Relaxed structures: Fm-3m CaO(100) on R-3m RbLuO2(10-11)

8 cells of CaO(100) on 4 of RbLuO2(10-11), with [01-1] along [01-1-1]; the film is strained by −0.7% and −3.8% in the plane and +1.3% along its normal. The learned potential PET-MAD placed the film on the substrate, for up to three pairs of terminations. DFT then relaxed up to 6 Å on each side of the interface, with the rest of the substrate held and the rest of the film rigid, and the same atoms of each slab alone.

The interface (64 Ca, 28 Lu, 120 O and 28 Rb atoms), relaxed in r2SCAN+rVV10:
240
Lattice="-1.6832 6.5175 0 -11.7826 -6.5175 0 0 0 53.76" pbc="T T F"
Rb -11.785 -1.903 6.671
Rb -5.052 -1.903 6.671
O -10.157 -0.649 8.385
O -6.676 -0.621 8.36
O -3.424 -0.649 8.385
O -1.627 5.896 8.36
Lu -8.419 0.314 9.23
Lu -1.687 0.314 9.23
Lu -11.781 0.405 9.307
Lu -5.048 0.406 9.307
O -11.803 -4.815 9.984
O -10.076 1.688 9.996
O -6.753 1.703 9.984
O -3.343 1.688 9.996
Rb -10.096 -2.651 10.334
Rb -6.741 -2.664 10.292
Rb -5.046 3.867 10.334
Rb -1.691 3.853 10.292
O -8.412 -0.4 11.244
O -1.679 -0.4 11.244
O -11.784 -0.381 11.276
O -5.052 -0.38 11.276
Lu -11.791 -5.61 12.058
Lu -10.092 0.906 12.062
Lu -6.741 0.908 12.058
Lu -3.359 0.906 12.062
O -10.098 -4.38 12.852
O -8.415 2.137 12.859
O -5.049 2.137 12.852
O -1.682 2.137 12.859
Rb -11.783 -2.174 13.494
Rb -8.416 -2.174 13.494
Rb -5.05 -2.174 13.494
Rb -3.366 4.344 13.494
O -11.783 -6.459 14.14
O -10.099 0.059 14.14
O -6.733 0.059 14.14
O -3.366 0.059 14.14
Lu -10.099 -5.215 14.935
Lu -8.416 1.303 14.935
Lu -5.05 1.303 14.935
Lu -1.683 1.303 14.935
O -11.783 -3.971 15.731
O -8.416 -3.971 15.731
O -6.733 2.546 15.731
O -3.366 2.546 15.731
Rb -10.099 -1.739 16.377
Rb -6.733 -1.739 16.377
Rb -3.366 -1.739 16.377
Rb -1.683 4.779 16.377
O -11.783 0.494 17.023
O -8.416 0.494 17.023
O -5.05 0.494 17.023
O -1.683 0.494 17.023
Lu -11.783 -4.78 17.818
Lu -10.099 1.737 17.818
Lu -6.733 1.737 17.818
Lu -3.366 1.737 17.818
O -10.099 -3.537 18.613
O -6.733 -3.537 18.613
O -5.05 2.981 18.613
O -1.683 2.981 18.613
Rb -11.783 -1.304 19.26
Rb -8.416 -1.304 19.26
Rb -5.05 -1.304 19.26
Rb -3.366 5.213 19.26
O -11.783 -5.589 19.906
O -10.099 0.928 19.906
O -6.733 0.928 19.906
O -3.366 0.928 19.906
Lu -10.099 -4.346 20.701
Lu -8.416 2.172 20.701
Lu -5.05 2.172 20.701
Lu -1.683 2.172 20.701
O -11.783 -3.102 21.496
O -8.416 -3.102 21.496
O -6.733 3.416 21.496
O -3.366 3.416 21.496
Rb -10.099 -0.869 22.142
Rb -6.733 -0.869 22.142
Rb -3.366 -0.869 22.142
Rb -1.683 5.648 22.142
O -10.101 -5.147 22.79
O -8.428 1.375 22.764
O -5.046 1.355 22.774
O -1.675 1.361 22.782
Lu -11.79 -3.921 23.581
Lu -8.425 -3.929 23.563
Lu -6.731 2.581 23.555
Lu -3.353 2.565 23.58
O -6.714 -2.655 24.343
O -10.114 -2.65 24.352
O -5.042 3.817 24.418
O -1.7 3.838 24.412
Rb -8.37 -0.387 24.983
Rb -5.11 -0.433 25.076
Rb -11.836 -0.357 25.201
Rb -1.585 -0.417 25.211
O -6.764 1.749 25.565
O -3.341 1.704 25.627
O -11.779 -4.671 25.665
O -10.103 1.827 25.664
Lu -6.742 -3.342 26.346
Lu -10.109 -3.327 26.365
Lu -5.052 2.94 26.363
Lu -1.668 3.119 26.431
O -8.42 -2.234 27.027
O -11.788 -2.274 27.23
O -3.432 3.983 27.313
O -5.005 -2.612 27.35
Rb -9.761 0.029 27.725
Rb -3.492 -0.416 27.771
Ca -12.077 -1.976 29.709
Ca -6.622 3.035 29.841
Ca -3.437 3.793 29.8
O -7.824 0.902 30.009
O -4.618 1.697 29.952
O -1.455 2.536 30.025
Ca -11.243 -5.215 30.126
O -10.081 -3.196 30.126
O -10.917 0.089 30.089
O -2.31 5.828 30.106
Ca -8.079 -4.351 30.23
O -3.762 -1.471 30.171
Ca -8.88 -1.232 30.219
Ca -5.818 -0.306 30.153
O -6.917 -2.362 30.253
Ca -2.571 0.562 30.326
O -11.248 -5.202 32.472
O -8.09 -4.393 32.516
Ca -10.118 -3.161 32.518
O -12.074 -1.943 32.544
Ca -3.757 -1.558 32.492
O -8.917 -1.128 32.505
O -5.774 -0.283 32.482
Ca -10.946 0.063 32.492
O -2.61 0.53 32.538
Ca -7.76 0.934 32.506
Ca -4.626 1.773 32.482
Ca -1.452 2.598 32.493
O -6.604 2.94 32.508
O -3.452 3.756 32.498
Ca -2.274 5.756 32.48
Ca -6.889 -2.355 32.55
Ca -11.239 -5.196 34.92
Ca -8.083 -4.381 34.92
O -10.081 -3.159 34.92
O -6.925 -2.345 34.92
Ca -12.08 -1.937 34.92
O -3.769 -1.53 34.92
Ca -8.924 -1.123 34.92
Ca -5.768 -0.308 34.92
O -10.923 0.099 34.92
Ca -2.612 0.507 34.92
O -7.767 0.914 34.92
O -4.611 1.729 34.92
O -1.455 2.543 34.92
Ca -6.61 2.951 34.92
Ca -3.454 3.765 34.92
O -2.296 5.802 34.92
O -11.239 -5.196 37.348
O -8.083 -4.381 37.348
Ca -10.081 -3.159 37.348
Ca -6.925 -2.345 37.348
O -12.08 -1.937 37.348
Ca -3.769 -1.53 37.348
O -8.924 -1.123 37.348
O -5.768 -0.308 37.348
Ca -10.923 0.099 37.348
O -2.612 0.507 37.348
Ca -7.767 0.914 37.348
Ca -4.611 1.729 37.348
Ca -1.455 2.543 37.348
O -6.61 2.951 37.348
O -3.454 3.765 37.348
Ca -2.296 5.802 37.348
Ca -11.239 -5.196 39.776
Ca -8.083 -4.381 39.776
O -10.081 -3.159 39.776
O -6.925 -2.345 39.776
Ca -12.08 -1.937 39.776
O -3.769 -1.53 39.776
Ca -8.924 -1.123 39.776
Ca -5.768 -0.308 39.776
O -10.923 0.099 39.776
Ca -2.612 0.507 39.776
O -7.767 0.914 39.776
O -4.611 1.729 39.776
O -1.455 2.543 39.776
Ca -6.61 2.951 39.776
Ca -3.454 3.765 39.776
O -2.296 5.802 39.776
O -11.239 -5.196 42.205
O -8.083 -4.381 42.205
Ca -10.081 -3.159 42.205
Ca -6.925 -2.345 42.205
O -12.08 -1.937 42.205
Ca -3.769 -1.53 42.205
O -8.924 -1.123 42.205
O -5.768 -0.308 42.205
Ca -10.923 0.099 42.205
O -2.612 0.507 42.205
Ca -7.767 0.914 42.205
Ca -4.611 1.729 42.205
Ca -1.455 2.543 42.205
O -6.61 2.951 42.205
O -3.454 3.765 42.205
Ca -2.296 5.802 42.205
Ca -11.237 -5.197 44.62
Ca -8.081 -4.382 44.62
O -10.081 -3.159 44.606
O -6.925 -2.344 44.606
Ca -12.079 -1.938 44.62
O -3.769 -1.53 44.606
Ca -8.923 -1.124 44.62
Ca -5.767 -0.309 44.62
O -10.923 0.1 44.606
Ca -2.611 0.506 44.62
O -7.766 0.914 44.606
O -4.61 1.729 44.606
O -1.454 2.544 44.606
Ca -6.608 2.95 44.62
Ca -3.452 3.764 44.62
O -2.296 5.802 44.606
O -11.238 -5.198 46.98
O -8.082 -4.384 46.98
Ca -10.079 -3.162 47.02
Ca -6.923 -2.347 47.02
O -12.079 -1.94 46.98
Ca -3.767 -1.533 47.02
O -8.923 -1.125 46.98
O -5.767 -0.31 46.98
Ca -10.921 0.097 47.02
O -2.611 0.504 46.98
Ca -7.764 0.911 47.02
Ca -4.608 1.726 47.02
Ca -1.452 2.541 47.02
O -6.609 2.949 46.98
O -3.453 3.763 46.98
Ca -2.294 5.799 47.02

The strained slab of Fm-3m CaO(100) alone (64 Ca and 64 O atoms), relaxed in r2SCAN+rVV10:
128
Lattice="-1.6832 6.5175 0 -11.7826 -6.5175 0 0 0 30.24" pbc="T T F"
Ca -11.239 -5.194 6.674
Ca -8.083 -4.379 6.674
O -10.082 -3.157 6.699
O -6.926 -2.342 6.699
Ca -12.08 -1.935 6.674
O -3.77 -1.527 6.699
Ca -8.924 -1.12 6.674
Ca -5.768 -0.305 6.674
O -10.923 0.102 6.699
Ca -2.612 0.51 6.674
O -7.767 0.917 6.699
O -4.611 1.732 6.699
O -1.455 2.546 6.699
Ca -6.61 2.953 6.674
Ca -3.454 3.769 6.673
O -2.297 5.805 6.699
O -11.239 -5.193 9.056
O -8.083 -4.378 9.056
Ca -10.082 -3.157 9.066
Ca -6.926 -2.342 9.066
O -12.081 -1.934 9.056
Ca -3.77 -1.527 9.066
O -8.925 -1.12 9.056
O -5.769 -0.305 9.056
Ca -10.924 0.102 9.066
O -2.613 0.51 9.056
Ca -7.768 0.917 9.066
Ca -4.612 1.732 9.066
Ca -1.456 2.547 9.066
O -6.61 2.954 9.056
O -3.454 3.768 9.056
Ca -2.297 5.805 9.066
Ca -11.24 -5.193 11.479
Ca -8.084 -4.378 11.479
O -10.082 -3.156 11.479
O -6.926 -2.341 11.479
Ca -12.081 -1.934 11.479
O -3.77 -1.527 11.479
Ca -8.925 -1.119 11.479
Ca -5.769 -0.304 11.479
O -10.924 0.103 11.479
Ca -2.613 0.51 11.479
O -7.768 0.918 11.479
O -4.612 1.732 11.479
O -1.456 2.547 11.479
Ca -6.611 2.954 11.479
Ca -3.455 3.769 11.479
O -2.298 5.806 11.479
O -11.24 -5.193 13.907
O -8.084 -4.378 13.907
Ca -10.082 -3.156 13.907
Ca -6.926 -2.341 13.907
O -12.081 -1.934 13.907
Ca -3.77 -1.527 13.907
O -8.925 -1.119 13.907
O -5.769 -0.304 13.907
Ca -10.924 0.103 13.907
O -2.613 0.51 13.907
Ca -7.768 0.918 13.907
Ca -4.612 1.732 13.907
Ca -1.456 2.547 13.907
O -6.611 2.954 13.907
O -3.455 3.769 13.907
Ca -2.298 5.806 13.907
Ca -11.24 -5.193 16.335
Ca -8.084 -4.378 16.335
O -10.082 -3.156 16.335
O -6.926 -2.341 16.335
Ca -12.081 -1.934 16.335
O -3.77 -1.527 16.335
Ca -8.925 -1.119 16.335
Ca -5.769 -0.304 16.335
O -10.924 0.103 16.335
Ca -2.613 0.51 16.335
O -7.768 0.918 16.335
O -4.612 1.732 16.335
O -1.456 2.547 16.335
Ca -6.611 2.954 16.335
Ca -3.455 3.769 16.335
O -2.298 5.806 16.335
O -11.24 -5.193 18.764
O -8.084 -4.378 18.764
Ca -10.082 -3.156 18.764
Ca -6.926 -2.341 18.764
O -12.081 -1.934 18.764
Ca -3.77 -1.527 18.764
O -8.925 -1.119 18.764
O -5.769 -0.304 18.764
Ca -10.924 0.103 18.764
O -2.613 0.51 18.764
Ca -7.768 0.918 18.764
Ca -4.612 1.732 18.764
Ca -1.456 2.547 18.764
O -6.611 2.954 18.764
O -3.455 3.769 18.764
Ca -2.298 5.806 18.764
Ca -11.238 -5.194 21.179
Ca -8.082 -4.379 21.179
O -10.082 -3.156 21.165
O -6.926 -2.341 21.165
Ca -12.08 -1.935 21.179
O -3.77 -1.526 21.165
Ca -8.924 -1.12 21.179
Ca -5.768 -0.306 21.179
O -10.924 0.103 21.165
Ca -2.612 0.509 21.179
O -7.767 0.918 21.165
O -4.611 1.733 21.165
O -1.455 2.547 21.165
Ca -6.609 2.953 21.179
Ca -3.453 3.768 21.179
O -2.297 5.806 21.165
O -11.239 -5.195 23.54
O -8.083 -4.38 23.54
O -12.08 -1.936 23.54
O -8.924 -1.121 23.54
O -5.768 -0.307 23.54
O -2.612 0.508 23.54
O -6.61 2.952 23.54
O -3.454 3.767 23.54
Ca -10.08 -3.159 23.579
Ca -6.924 -2.344 23.579
Ca -3.768 -1.529 23.579
Ca -10.922 0.1 23.579
Ca -7.765 0.915 23.579
Ca -4.609 1.73 23.579
Ca -1.453 2.544 23.579
Ca -2.295 5.803 23.579
